Relaxed structures: Pm-3m Pd3Sn(100) on R3c BaB2O4(11-20)

11 cells of Pd3Sn(100) on 2 of BaB2O4(11-20), with [031] along [0001]; the film is strained by +4.6% and −1.8% in the plane and −1.5% along its normal. The learned potential PET-MAD placed the film on the substrate, for up to three pairs of terminations. DFT then relaxed up to 6 Å on each side of the interface, with the rest of the substrate held and the rest of the film rigid, and the same atoms of each slab alone.

The interface (72 B, 36 Ba, 144 O, 99 Pd and 33 Sn atoms), relaxed in r2SCAN+rVV10:
384
Lattice="6.1898 10.797 0 -10.4925 10.797 0 0 0 43.2" pbc="T T F"
O -2.763 8.431 6.98
O -4.915 19.228 6.98
Ba -0.636 7.103 7.413
O -8.96 10.647 7.37
O -0.618 10.647 7.37
Ba -2.788 17.9 7.413
Ba -1.835 3.115 7.713
O -2.817 5.43 7.682
Ba -3.987 13.912 7.713
O -4.969 16.227 7.682
Ba -6.486 10.385 8.022
Ba 1.855 10.385 8.022
O -6.41 13.039 8.046
O 1.931 13.039 8.046
B -2.946 8.79 8.204
O -8.438 14.35 8.229
O -0.097 14.35 8.229
B -5.097 19.587 8.204
O -4.934 6.454 8.291
O 3.407 6.454 8.291
O 0.046 4.83 8.528
B -9.361 11.145 8.5
B -1.02 11.145 8.5
O -2.105 15.627 8.528
B -3.698 5.866 8.567
B -5.85 16.663 8.567
O 0.004 1.175 8.734
O -4.024 9.533 8.729
O 4.317 9.533 8.729
O -2.148 11.972 8.734
B -7.313 13.713 8.746
B 1.028 13.714 8.746
O -6.798 7.83 8.937
O 1.543 7.83 8.937
B 1.162 4.283 9.005
B -0.99 15.08 9.005
B -5.698 7.137 9.229
B 2.643 7.137 9.229
O -2.012 8.364 9.22
O -4.163 19.161 9.22
O -8.561 10.883 9.669
O -0.22 10.883 9.669
B -0.314 1.725 9.989
O -3.386 5.728 9.952
B -2.465 12.522 9.989
O -5.538 16.525 9.952
B -4.205 9.82 10.089
B 4.137 9.82 10.089
O -1.377 2.502 10.155
O -3.528 13.299 10.155
O -7.165 13.799 10.15
O 1.176 13.799 10.15
O 1.417 4.383 10.398
O -0.735 15.18 10.398
O -5.335 10.383 10.493
O 3.006 10.383 10.493
O -5.234 7.092 10.579
O 3.107 7.092 10.579
B -2.088 8.663 10.574
B -4.239 19.46 10.574
B -8.776 11.442 10.925
B -0.435 11.442 10.925
O 0.563 1.45 11.034
B -4.087 6.38 10.986
O -3.167 9.483 10.965
O 5.174 9.483 10.965
O -1.588 12.247 11.034
B -8.042 14.468 11.024
B 0.299 14.468 11.024
B -6.239 17.177 10.986
Ba -1.052 5.355 11.371
Ba -3.204 16.152 11.371
O -1.251 8.177 11.472
O -3.402 18.974 11.472
Ba -7.062 8.723 11.87
Ba 1.279 8.723 11.87
Ba -5.52 12.621 11.924
Ba 2.821 12.621 11.924
O -7.999 11.244 11.967
O 0.342 11.244 11.967
O -3.634 6.327 12.228
O -5.785 17.124 12.228
O -7.867 14.381 12.335
O 0.474 14.381 12.335
O -1.545 3.584 13.197
O -3.696 14.381 13.197
O 0.537 6.327 13.305
O -1.615 17.124 13.305
Ba 0.788 1.935 13.617
Ba -1.364 12.732 13.617
Ba -2.918 8.841 13.666
Ba -5.069 19.638 13.666
O -3.979 11.307 13.791
O 4.362 11.307 13.791
Ba 3.068 5.41 14.15
O -5.405 8.188 14.12
O 2.936 8.188 14.12
Ba 0.917 16.207 14.15
B -1.726 3.793 14.487
B 0.094 6.498 14.535
O -7.361 9.452 14.544
O 0.98 9.452 14.544
B -3.877 14.59 14.487
B -2.057 17.295 14.535
O -5.965 12.332 14.6
O 2.376 12.332 14.6
B -4.736 11.658 14.812
B 3.605 11.658 14.812
O -1.105 7.154 14.857
O -3.256 17.951 14.857
O -2.831 4.464 15.021
B -6.216 8.758 14.99
B 2.125 8.758 14.99
O -9.466 10.516 14.977
O -1.125 10.516 14.977
O -4.982 15.261 15.021
O -0.794 3.296 15.423
B -8.339 9.975 15.397
B 0.003 9.975 15.397
O -7.879 13.543 15.413
O 0.463 13.543 15.413
O -2.945 14.093 15.423
O 0.848 6.035 15.643
B -6.787 12.833 15.623
B 1.555 12.833 15.623
O -1.303 16.832 15.643
B -1.54 7.435 16.177
O -4.398 11.433 16.157
O 3.943 11.433 16.157
B -3.692 18.232 16.177
B -3.092 4.576 16.403
O -2.632 8.144 16.386
O -6.04 8.695 16.377
O 2.301 8.695 16.377
B -5.244 15.373 16.403
O -4.784 18.941 16.386
B -0.97 3.36 16.809
O -4.22 5.117 16.822
O -8.077 9.862 16.779
O 0.264 9.862 16.779
B -3.121 14.156 16.809
O -6.371 15.914 16.822
O -6.351 12.553 16.943
O 1.99 12.553 16.943
B 0.51 6.259 16.987
B -1.641 17.056 16.987
O -0.719 6.933 17.2
O -2.871 17.73 17.2
O -2.115 4.053 17.255
B -6.972 9.191 17.312
B 1.369 9.191 17.312
B -5.152 11.896 17.264
B 3.189 11.896 17.264
O -4.266 14.85 17.255
Ba -2.178 10.808 17.65
Ba 6.163 10.808 17.65
O -0.159 2.789 17.68
O -2.31 13.586 17.68
O 1.267 5.908 18.009
O -0.884 16.705 18.009
Ba -8.164 14.24 18.134
Ba 0.177 14.24 18.134
Ba -4.459 7.334 18.183
Ba 3.882 7.334 18.183
O -4.71 11.726 18.495
O 3.632 11.726 18.495
O -6.791 8.982 18.602
O 1.55 8.982 18.602
O -2.621 8.982 19.464
O -4.772 19.779 19.464
O -8.88 11.726 19.571
O -0.539 11.726 19.571
Ba -2.561 18.056 19.84
Ba -1.822 3.49 19.943
Ba -0.288 7.416 19.868
Ba -4.057 14.105 19.907
O -5.112 16.618 19.876
O -2.745 5.934 19.968
Ba -6.421 10.775 20.387
Ba 2.024 10.852 20.392
O -6.545 13.524 20.393
O 1.831 13.763 20.691
O -4.865 6.59 20.771
O 3.58 7.073 20.786
B -2.831 9.169 20.758
B -9.37 11.862 20.799
B -0.977 11.874 20.814
B -4.957 19.936 20.768
O 2.175 4.226 20.857
O -0.324 14.76 20.908
B -5.872 16.917 20.907
B -3.537 6.18 20.994
O 0.109 1.983 21.119
O -2.276 12.295 21.147
O -2.465 15.792 21.183
O 0.065 5.28 21.278
O -4.072 9.564 21.255
O 4.625 10.052 21.293
B -7.363 14.08 21.269
B 0.906 14.336 21.445
O -6.793 7.803 21.49
O 1.677 8.253 21.59
B 1.131 4.625 21.698
O -1.834 8.894 21.709
B -1.289 15.439 21.662
O -4.237 19.173 21.712
B -5.652 7.196 21.755
B 2.672 7.401 21.791
O -8.846 11.133 21.89
O -0.136 11.603 21.917
O -5.755 16.334 22.165
O -3.135 6.102 22.329
B -0.455 2.122 22.418
B -2.639 12.684 22.462
O -1.456 2.975 22.596
B -4.311 9.772 22.631
B 4.237 10.013 22.646
O -7.393 13.705 22.613
O -3.821 13.262 22.66
O 1.058 14.559 22.83
O 2.896 6.815 23.049
O -5.518 10.208 22.978
O 3.148 10.692 22.98
O -1.004 15.707 23.012
O 1.253 4.299 23.064
O -5.157 7.121 23.075
B -2.061 8.957 23.11
B -4.505 19.165 23.107
B -9.268 11.348 23.241
B -0.462 11.895 23.27
B -6.555 16.703 23.281
O 0.081 1.331 23.417
B -3.927 6.557 23.421
O 4.934 9.186 23.521
O -3.268 9.534 23.508
O -1.699 12.509 23.473
B -8.279 14.233 23.588
B 0.117 15.195 23.672
Ba -3.636 15.758 23.848
Ba -0.95 5.628 23.857
O -3.775 18.397 23.904
Ba -7.414 8.515 23.959
O -1.167 8.459 23.951
Ba 1.349 9.092 24.087
Ba 2.765 12.953 24.068
O -8.584 10.821 24.241
O 0.416 11.613 24.215
Ba -5.786 12.376 24.213
O -6.221 16.137 24.419
O -3.421 6.456 24.632
O -8.18 13.848 24.839
O 0.283 15.305 24.971
Pd -4.136 7.557 26.415
Pd -1.641 9.031 26.409
Pd -9.548 10.904 26.437
Pd 1.525 4.25 26.49
Pd 4.615 9.546 26.519
Pd -6.638 16.521 26.493
Pd -0.288 16.906 26.486
Pd -4.155 17.958 26.484
Pd -0.821 2.702 26.595
Pd -2.395 5.105 26.607
Pd -3.343 11.528 26.581
Pd -0.971 12.983 26.609
Pd 1.453 14.431 26.627
Pd -0.045 6.626 26.736
Pd 2.252 8.084 26.734
Pd -5.709 10.04 26.689
Pd 0.674 10.647 26.663
Pd -2.589 15.421 26.747
Pd -7.999 8.543 26.834
Pd 3.081 11.986 26.805
Pd -7.313 12.551 26.769
Pd -4.903 14.018 26.767
Sn -3.631 9.483 28.293
Sn -0.416 4.611 28.425
Sn -4.403 5.651 28.416
Sn 4.336 7.603 28.371
Sn 0.24 8.679 28.421
Sn 5.16 11.436 28.35
Pd 1.16 2.221 28.529
Pd -2.824 3.26 28.541
Pd 2.007 6.009 28.525
Pd -2.128 7.159 28.5
Pd -5.905 7.926 28.481
Sn -7.688 10.584 28.483
Pd -1.37 10.976 28.507
Pd -5.289 12.006 28.542
Sn 1.012 12.542 28.488
Sn -2.895 13.397 28.463
Sn -6.943 14.57 28.456
Pd -4.634 16.098 28.514
Sn -2.205 17.376 28.479
Pd -3.892 19.906 28.522
Pd 2.696 10.015 28.567
Pd -0.532 14.972 28.557
Pd -0.815 2.68 30.444
Pd -0.044 6.629 30.386
Pd 2.305 8.057 30.436
Pd -8.003 8.578 30.401
Pd -5.657 10.017 30.407
Pd 3.045 12.033 30.428
Pd -7.285 12.527 30.444
Pd -0.946 12.98 30.448
Pd -4.94 14.009 30.419
Pd -2.594 15.435 30.434
Pd 1.555 4.152 30.49
Pd -2.393 5.172 30.463
Pd -4.042 7.6 30.492
Pd -1.681 9.067 30.473
Pd 4.654 9.573 30.478
Pd 0.684 10.552 30.456
Pd -9.637 11.035 30.467
Pd -3.325 11.504 30.464
Pd 1.425 14.485 30.488
Pd -6.56 16.449 30.502
Pd -0.233 16.921 30.491
Pd -4.186 17.939 30.482
Pd 1.202 2.204 32.403
Pd -2.785 3.186 32.403
Sn -0.421 4.654 32.364
Sn -4.408 5.636 32.364
Pd 1.936 6.13 32.403
Pd -2.051 7.112 32.403
Sn 4.3 7.599 32.364
Pd -6.038 8.094 32.403
Sn 0.313 8.581 32.364
Sn -3.674 9.562 32.364
Pd 2.671 10.057 32.403
Sn -7.661 10.544 32.364
Pd -1.316 11.038 32.403
Sn 5.035 11.525 32.364
Pd -5.303 12.02 32.403
Sn 1.048 12.507 32.364
Sn -2.939 13.488 32.364
Sn -6.926 14.47 32.364
Pd -0.582 14.964 32.403
Pd -4.569 15.946 32.403
Sn -2.205 17.414 32.364
Pd -3.835 19.872 32.403
Pd -0.787 2.694 34.352
Pd 1.576 4.166 34.361
Pd -2.411 5.147 34.361
Pd -0.052 6.62 34.352
Pd -4.039 7.601 34.352
Pd 2.31 8.092 34.361
Pd -8.026 8.583 34.352
Pd -1.677 9.073 34.361
Pd 4.669 9.565 34.352
Pd -5.664 10.055 34.361
Pd 0.682 10.546 34.352
Pd -9.651 11.036 34.361
Pd -3.305 11.528 34.352
Pd 3.044 12.018 34.361
Pd -7.292 12.509 34.352
Pd -0.943 12.999 34.361
Pd -4.93 13.981 34.361
Pd 1.416 14.472 34.352
Pd -2.571 15.454 34.352
Pd -6.558 16.435 34.352
Pd -0.208 16.926 34.361
Pd -4.195 17.907 34.361
Pd 1.206 2.207 36.277
Pd -2.781 3.188 36.277
Sn -0.418 4.655 36.252
Sn -4.405 5.637 36.252
Pd 1.94 6.133 36.277
Pd -2.047 7.114 36.277
Sn 4.303 7.6 36.252
Pd -6.034 8.096 36.277
Sn 0.316 8.582 36.252
Sn -3.671 9.563 36.252
Pd 2.675 10.059 36.277
Sn -7.658 10.545 36.252
Pd -1.313 11.041 36.277
Sn 5.038 11.526 36.252
Pd -5.299 12.022 36.277
Sn 1.051 12.508 36.252
Sn -2.936 13.489 36.252
Sn -6.923 14.471 36.252
Pd -0.578 14.967 36.277
Pd -4.565 15.948 36.277
Sn -2.202 17.415 36.252
Pd -3.831 19.875 36.277

The strained slab of Pm-3m Pd3Sn(100) alone (99 Pd and 33 Sn atoms), relaxed in r2SCAN+rVV10:
132
Lattice="6.1898 10.797 0 -10.4925 10.797 0 0 0 23.04" pbc="T T F"
Pd -0.808 2.736 6.7
Pd 1.552 4.209 6.692
Pd -2.435 5.19 6.692
Pd -0.074 6.662 6.7
Pd -4.061 7.644 6.7
Pd 2.287 8.135 6.692
Pd -8.048 8.625 6.7
Pd -1.701 9.117 6.692
Pd 4.647 9.607 6.7
Pd -5.687 10.098 6.692
Pd 0.66 10.588 6.7
Pd -9.674 11.08 6.692
Pd -3.327 11.57 6.7
Pd 3.021 12.061 6.692
Pd -7.314 12.551 6.7
Pd -0.966 13.043 6.692
Pd -4.953 14.024 6.692
Pd 1.395 14.514 6.7
Pd -2.592 15.496 6.7
Pd -6.579 16.478 6.7
Pd -0.232 16.969 6.692
Pd -4.219 17.95 6.692
Sn -0.441 4.699 8.485
Sn -4.428 5.681 8.485
Sn 4.28 7.644 8.485
Sn 0.293 8.625 8.485
Sn -3.693 9.607 8.485
Sn -7.681 10.588 8.485
Sn 5.015 11.57 8.485
Sn 1.028 12.552 8.485
Sn -2.959 13.533 8.485
Sn -6.946 14.515 8.485
Sn -2.225 17.459 8.485
Pd 1.186 2.246 8.603
Pd -2.801 3.227 8.603
Pd 1.92 6.172 8.603
Pd -2.067 7.154 8.603
Pd -6.054 8.135 8.603
Pd 2.654 10.098 8.603
Pd -1.333 11.08 8.603
Pd -5.32 12.061 8.603
Pd -0.599 15.006 8.603
Pd -4.586 15.987 8.603
Pd -3.851 19.914 8.603
Pd -0.808 2.736 10.527
Pd 1.553 4.209 10.526
Pd -2.434 5.19 10.526
Pd -0.074 6.662 10.527
Pd -4.061 7.644 10.527
Pd 2.288 8.135 10.526
Pd -8.048 8.625 10.527
Pd -1.699 9.117 10.526
Pd 4.648 9.607 10.527
Pd -5.686 10.098 10.526
Pd 0.66 10.588 10.527
Pd -9.673 11.08 10.526
Pd -3.326 11.57 10.527
Pd 3.022 12.061 10.526
Pd -7.314 12.551 10.527
Pd -0.965 13.043 10.526
Pd -4.952 14.024 10.526
Pd 1.395 14.514 10.527
Pd -2.592 15.496 10.527
Pd -6.579 16.477 10.527
Pd -0.231 16.969 10.526
Pd -4.218 17.95 10.526
Sn -0.438 4.697 12.43
Sn -4.425 5.679 12.43
Sn 4.283 7.642 12.43
Sn 0.296 8.623 12.43
Sn -3.691 9.605 12.43
Sn -7.678 10.586 12.43
Sn 5.017 11.568 12.43
Sn 1.03 12.55 12.43
Sn -2.957 13.531 12.43
Sn -6.944 14.513 12.43
Sn -2.223 17.457 12.43
Pd 1.185 2.247 12.468
Pd -2.802 3.229 12.468
Pd 1.919 6.173 12.468
Pd -2.068 7.155 12.468
Pd -6.055 8.136 12.468
Pd 2.653 10.099 12.468
Pd -1.334 11.081 12.468
Pd -5.321 12.062 12.468
Pd -0.599 15.007 12.468
Pd -4.586 15.989 12.468
Pd -3.852 19.915 12.468
Pd -0.804 2.736 14.418
Pd 1.559 4.208 14.426
Pd -2.428 5.19 14.426
Pd -0.07 6.663 14.418
Pd -4.057 7.644 14.418
Pd 2.293 8.135 14.426
Pd -8.044 8.626 14.418
Pd -1.694 9.116 14.426
Pd 4.652 9.607 14.418
Pd -5.681 10.098 14.426
Pd 0.665 10.589 14.418
Pd -9.668 11.079 14.426
Pd -3.322 11.57 14.418
Pd 3.027 12.061 14.426
Pd -7.309 12.552 14.418
Pd -0.96 13.042 14.426
Pd -4.947 14.024 14.426
Pd 1.399 14.515 14.418
Pd -2.588 15.497 14.418
Pd -6.575 16.478 14.418
Pd -0.226 16.968 14.426
Pd -4.213 17.95 14.426
Pd 1.189 2.25 16.342
Pd -2.798 3.231 16.342
Sn -0.435 4.698 16.317
Sn -4.422 5.68 16.317
Pd 1.923 6.176 16.342
Pd -2.064 7.157 16.342
Sn 4.286 7.643 16.317
Pd -6.051 8.139 16.342
Sn 0.299 8.624 16.317
Sn -3.688 9.606 16.317
Pd 2.657 10.102 16.342
Sn -7.675 10.587 16.317
Pd -1.33 11.084 16.342
Sn 5.02 11.569 16.317
Pd -5.317 12.065 16.342
Sn 1.033 12.55 16.317
Sn -2.954 13.532 16.317
Sn -6.941 14.514 16.317
Pd -0.596 15.01 16.342
Pd -4.583 15.991 16.342
Sn -2.22 17.458 16.317
Pd -3.848 19.917 16.342

The interface (72 B, 36 Ba, 144 O, 99 Pd and 33 Sn atoms), relaxed in r2SCAN+rVV10:
384
Lattice="6.1898 10.797 0 -10.4925 10.797 0 0 0 43.2" pbc="T T F"
O -2.763 8.431 6.779
O -4.915 19.228 6.779
Ba -0.636 7.103 7.212
O -8.96 10.647 7.168
O -0.618 10.647 7.168
Ba -2.788 17.9 7.212
Ba -1.835 3.115 7.512
O -2.817 5.43 7.481
Ba -3.987 13.912 7.512
O -4.969 16.227 7.481
Ba -6.486 10.385 7.821
Ba 1.855 10.385 7.821
O -6.41 13.039 7.845
O 1.931 13.039 7.845
B -2.946 8.79 8.002
O -8.438 14.35 8.028
O -0.097 14.35 8.028
B -5.097 19.587 8.002
O -4.934 6.454 8.09
O 3.407 6.454 8.09
O 0.046 4.83 8.327
B -9.361 11.145 8.299
B -1.02 11.145 8.299
O -2.105 15.627 8.327
B -3.698 5.866 8.366
B -5.85 16.663 8.366
O 0.004 1.175 8.533
O -4.024 9.533 8.527
O 4.317 9.533 8.527
O -2.148 11.972 8.533
B -7.313 13.713 8.545
B 1.028 13.714 8.545
O -6.798 7.83 8.736
O 1.543 7.83 8.736
B 1.162 4.283 8.804
B -0.99 15.08 8.804
B -5.698 7.137 9.028
B 2.643 7.137 9.028
O -2.012 8.364 9.019
O -4.163 19.161 9.019
O -8.561 10.883 9.468
O -0.22 10.883 9.468
B -0.314 1.725 9.787
O -3.386 5.728 9.751
B -2.465 12.522 9.787
O -5.538 16.525 9.751
B -4.205 9.82 9.888
B 4.137 9.82 9.888
O -7.165 13.799 9.949
O 1.176 13.799 9.949
O -1.377 2.502 9.954
O -3.528 13.299 9.954
O 1.417 4.383 10.197
O -0.735 15.18 10.197
O -5.335 10.383 10.292
O 3.006 10.383 10.292
O -5.234 7.092 10.378
O 3.107 7.092 10.378
B -2.088 8.663 10.373
B -4.239 19.46 10.373
B -8.776 11.442 10.723
B -0.435 11.442 10.723
O 0.563 1.45 10.833
B -4.087 6.38 10.785
O -3.167 9.483 10.764
O 5.174 9.483 10.764
O -1.588 12.247 10.833
B -8.042 14.468 10.823
B 0.299 14.468 10.823
B -6.239 17.177 10.785
Ba -1.052 5.355 11.17
Ba -3.204 16.152 11.17
O -1.251 8.177 11.271
O -3.402 18.974 11.271
Ba -7.062 8.723 11.668
Ba 1.279 8.723 11.668
Ba -5.52 12.621 11.723
Ba 2.821 12.621 11.723
O -7.999 11.244 11.766
O 0.342 11.244 11.766
O -3.634 6.327 12.027
O -5.785 17.124 12.027
O -7.867 14.381 12.134
O 0.474 14.381 12.134
O -1.545 3.584 12.996
O -3.696 14.381 12.996
O 0.537 6.327 13.103
O -1.615 17.124 13.103
Ba 0.788 1.935 13.415
Ba -1.364 12.732 13.415
Ba -2.918 8.841 13.465
Ba -5.069 19.638 13.465
O -3.979 11.307 13.59
O 4.362 11.307 13.59
Ba 3.068 5.41 13.949
O -5.405 8.188 13.918
O 2.936 8.188 13.918
Ba 0.917 16.207 13.949
B -1.726 3.793 14.286
B 0.094 6.498 14.334
O -7.361 9.452 14.343
O 0.98 9.452 14.343
B -3.877 14.59 14.286
B -2.057 17.295 14.334
O -5.965 12.332 14.399
O 2.376 12.332 14.399
B -4.736 11.658 14.611
B 3.605 11.658 14.611
O -1.105 7.154 14.656
O -3.256 17.951 14.656
O -2.831 4.464 14.82
B -6.216 8.758 14.789
B 2.125 8.758 14.789
O -9.466 10.516 14.776
O -1.125 10.516 14.776
O -4.982 15.261 14.82
O -0.794 3.296 15.222
B -8.339 9.975 15.196
B 0.003 9.975 15.196
O -7.879 13.543 15.212
O 0.463 13.543 15.212
O -2.945 14.093 15.222
O 0.848 6.035 15.442
B -6.787 12.833 15.422
B 1.555 12.833 15.422
O -1.303 16.832 15.442
B -1.54 7.435 15.976
O -4.398 11.433 15.955
O 3.943 11.433 15.955
B -3.692 18.232 15.976
B -3.092 4.576 16.201
O -2.632 8.144 16.185
O -6.04 8.695 16.175
O 2.301 8.695 16.175
B -5.244 15.373 16.201
O -4.784 18.941 16.185
B -0.97 3.36 16.608
O -4.22 5.117 16.621
O -8.077 9.862 16.577
O 0.264 9.862 16.577
B -3.121 14.156 16.608
O -6.371 15.914 16.621
O -6.351 12.553 16.741
O 1.99 12.553 16.741
B 0.51 6.259 16.786
B -1.641 17.056 16.786
O -0.719 6.933 16.998
O -2.871 17.73 16.998
O -2.115 4.053 17.054
B -6.972 9.191 17.111
B 1.369 9.191 17.111
B -5.152 11.896 17.063
B 3.189 11.896 17.063
O -4.266 14.85 17.054
Ba -2.178 10.808 17.448
Ba 6.163 10.808 17.448
O -0.159 2.789 17.479
O -2.31 13.586 17.479
O 1.267 5.908 17.808
O -0.884 16.705 17.808
Ba -8.164 14.24 17.932
Ba 0.177 14.24 17.932
Ba -4.459 7.334 17.982
Ba 3.882 7.334 17.982
O -4.71 11.726 18.294
O 3.632 11.726 18.294
O -6.791 8.982 18.401
O 1.55 8.982 18.401
O -2.621 8.982 19.263
O -4.772 19.779 19.263
O -8.88 11.726 19.37
O -0.539 11.726 19.37
O -2.659 5.928 19.73
Ba -0.236 7.385 19.704
Ba -4.031 14.081 19.709
O -5.109 16.587 19.737
Ba -2.537 17.985 19.682
Ba -1.761 3.452 19.777
Ba -6.359 10.722 20.233
Ba 2.049 10.839 20.22
O -6.499 13.459 20.168
O 1.841 13.778 20.286
O -4.775 6.558 20.584
O 3.567 7.024 20.64
B -2.772 9.182 20.558
B -9.348 11.822 20.602
B -0.974 11.89 20.608
B -4.953 19.924 20.567
O 2.233 4.158 20.669
O -0.302 14.756 20.684
B -3.434 6.17 20.77
B -5.869 16.892 20.772
O -2.285 12.272 20.948
O 0.135 1.92 20.995
O 0.14 5.22 21.132
O -3.998 9.525 21.127
O 4.631 10.027 21.129
B -7.29 14.02 21.061
B 0.965 14.317 21.117
O -2.44 15.723 21.12
O -6.748 7.634 21.389
O -1.708 8.962 21.44
B 1.219 4.575 21.534
O 1.746 8.289 21.49
B -1.246 15.34 21.537
O -4.215 19.144 21.468
B -5.583 7.052 21.615
O -8.781 11.052 21.629
B 2.719 7.407 21.681
O -0.103 11.687 21.697
O -5.729 16.332 22.041
O -2.998 6.093 22.092
B -0.347 2.031 22.333
B -2.681 12.572 22.28
O -7.275 13.662 22.412
B -4.188 9.584 22.526
B 4.317 9.998 22.508
O -3.876 13.121 22.495
O 1.214 14.503 22.483
O -1.365 2.854 22.572
B -1.895 8.783 22.834
O 1.391 4.275 22.907
O 2.964 6.839 22.949
O -5.091 6.879 22.93
O 3.263 10.706 22.908
O -0.921 15.458 22.906
B -4.41 19.124 22.87
O -5.382 9.979 22.951
B -9.058 11.269 23.01
B -0.464 11.854 23.057
B -3.825 6.354 23.227
B -6.497 16.7 23.195
O 0.317 1.27 23.29
O -3.124 9.218 23.338
O 5.054 9.157 23.337
O -1.754 12.336 23.29
B -8.134 14.207 23.395
B 0.279 14.976 23.436
O -0.942 8.204 23.543
Ba -3.64 15.658 23.62
O -3.642 18.343 23.61
Ba -0.856 5.558 23.683
Ba -7.327 8.328 23.879
O -8.236 10.746 23.899
Ba 1.427 9.115 23.988
O 0.429 11.572 23.991
Ba 2.745 12.988 24.025
Ba -5.884 12.154 24.088
O -6.163 16.139 24.332
O -3.326 6.066 24.406
O -7.991 13.789 24.637
O 0.585 14.873 24.713
Pd -3.431 6.686 26.566
Pd -5.737 15.427 26.621
Sn 0.561 15.846 26.718
Pd 0.001 1.608 26.785
Pd 0.73 5.583 26.798
Pd -2.467 10.433 26.79
Sn -8.166 13.984 26.788
Pd -1.847 14.501 26.808
Pd -5.04 19.327 26.769
Sn -1.567 4 26.936
Sn 3.103 7.017 26.871
Pd -7.143 7.409 26.859
Sn -0.938 7.99 26.902
Sn -4.846 8.991 26.884
Pd 1.478 9.495 26.934
Sn -8.883 10.022 26.914
Pd -6.457 11.419 26.921
Sn -0.141 11.908 26.871
Pd 2.287 13.263 26.939
Sn 3.884 10.886 26.967
Sn -4.086 12.974 26.98
Sn -3.36 16.871 26.965
Pd -3.647 4.646 28.595
Pd 0.395 3.588 28.743
Pd 2.75 5.083 28.723
Pd -1.285 6.034 28.715
Pd -2.871 8.461 28.736
Pd -6.845 9.449 28.745
Pd -8.493 11.989 28.72
Pd -2.108 12.425 28.72
Pd -6.159 13.501 28.666
Pd 0.208 13.938 28.66
Pd -5.383 17.333 28.711
Pd -3.02 18.828 28.747
Pd -1.945 2.081 28.835
Pd -5.211 7.022 28.799
Pd 1.094 7.499 28.768
Pd 3.491 8.941 28.799
Pd -0.524 9.964 28.786
Pd 5.852 10.449 28.786
Pd -4.459 10.938 28.765
Pd 1.851 11.417 28.846
Pd -3.791 14.915 28.808
Pd -1.386 16.342 28.822
Pd -6.486 11.477 30.618
Pd 2.199 13.482 30.63
Pd 0.048 1.627 30.678
Pd 0.741 5.542 30.656
Pd -3.218 6.495 30.658
Pd -7.231 7.534 30.676
Pd 1.48 9.447 30.679
Pd -2.5 10.463 30.662
Pd -1.754 14.349 30.664
Pd -5.772 15.383 30.667
Pd -5 19.273 30.673
Sn -1.617 4.088 30.784
Sn 3.114 6.999 30.796
Sn -0.888 7.993 30.796
Sn -4.861 8.985 30.791
Sn -8.828 9.985 30.791
Sn 3.846 10.94 30.82
Sn -0.137 11.953 30.793
Sn -4.139 12.915 30.787
Sn -8.104 13.904 30.796
Sn 0.604 15.848 30.786
Sn -3.389 16.852 30.803
Pd -1.974 2.116 32.659
Pd 0.383 3.592 32.66
Pd -3.603 4.574 32.66
Pd 2.747 5.061 32.659
Pd -1.24 6.042 32.659
Pd -5.227 7.024 32.659
Pd 1.118 7.518 32.66
Pd -2.869 8.5 32.66
Pd 3.482 8.987 32.659
Pd -6.856 9.481 32.66
Pd -0.505 9.968 32.659
Pd 5.839 10.463 32.66
Pd -4.492 10.95 32.659
Pd 1.852 11.444 32.66
Pd -8.479 11.931 32.659
Pd -2.135 12.426 32.66
Pd -6.122 13.408 32.66
Pd 0.229 13.894 32.659
Pd -3.758 14.876 32.659
Pd -1.401 16.352 32.66
Pd -5.388 17.334 32.66
Pd -3.024 18.802 32.659
Pd 0.022 1.629 34.581
Pd 0.756 5.556 34.581
Pd -3.231 6.537 34.581
Pd -7.218 7.519 34.581
Pd 1.49 9.482 34.581
Pd -2.497 10.463 34.581
Pd -6.484 11.445 34.581
Pd 2.225 13.408 34.581
Pd -1.762 14.389 34.581
Pd -5.749 15.371 34.581
Pd -5.015 19.297 34.581
Sn -1.607 4.082 34.664
Sn 3.115 7.026 34.664
Sn -0.872 8.008 34.664
Sn -4.859 8.989 34.664
Sn -8.846 9.971 34.664
Sn 3.849 10.952 34.664
Sn -0.138 11.934 34.664
Sn -4.125 12.915 34.664
Sn -8.112 13.897 34.664
Sn 0.596 15.86 34.664
Sn -3.391 16.842 34.664
Pd -1.974 2.117 36.461
Pd 0.386 3.594 36.473
Pd -3.601 4.575 36.473
Pd 2.748 5.061 36.461
Pd -1.239 6.043 36.461
Pd -5.226 7.024 36.461
Pd 1.12 7.52 36.473
Pd -2.867 8.501 36.473
Pd 3.482 8.988 36.461
Pd -6.854 9.483 36.473
Pd -0.505 9.969 36.461
Pd 5.841 10.464 36.473
Pd -4.492 10.951 36.461
Pd 1.854 11.446 36.473
Pd -8.479 11.932 36.461
Pd -2.133 12.428 36.473
Pd -6.12 13.409 36.473
Pd 0.229 13.895 36.461
Pd -3.758 14.877 36.461
Pd -1.398 16.354 36.473
Pd -5.385 17.335 36.473
Pd -3.024 18.803 36.461
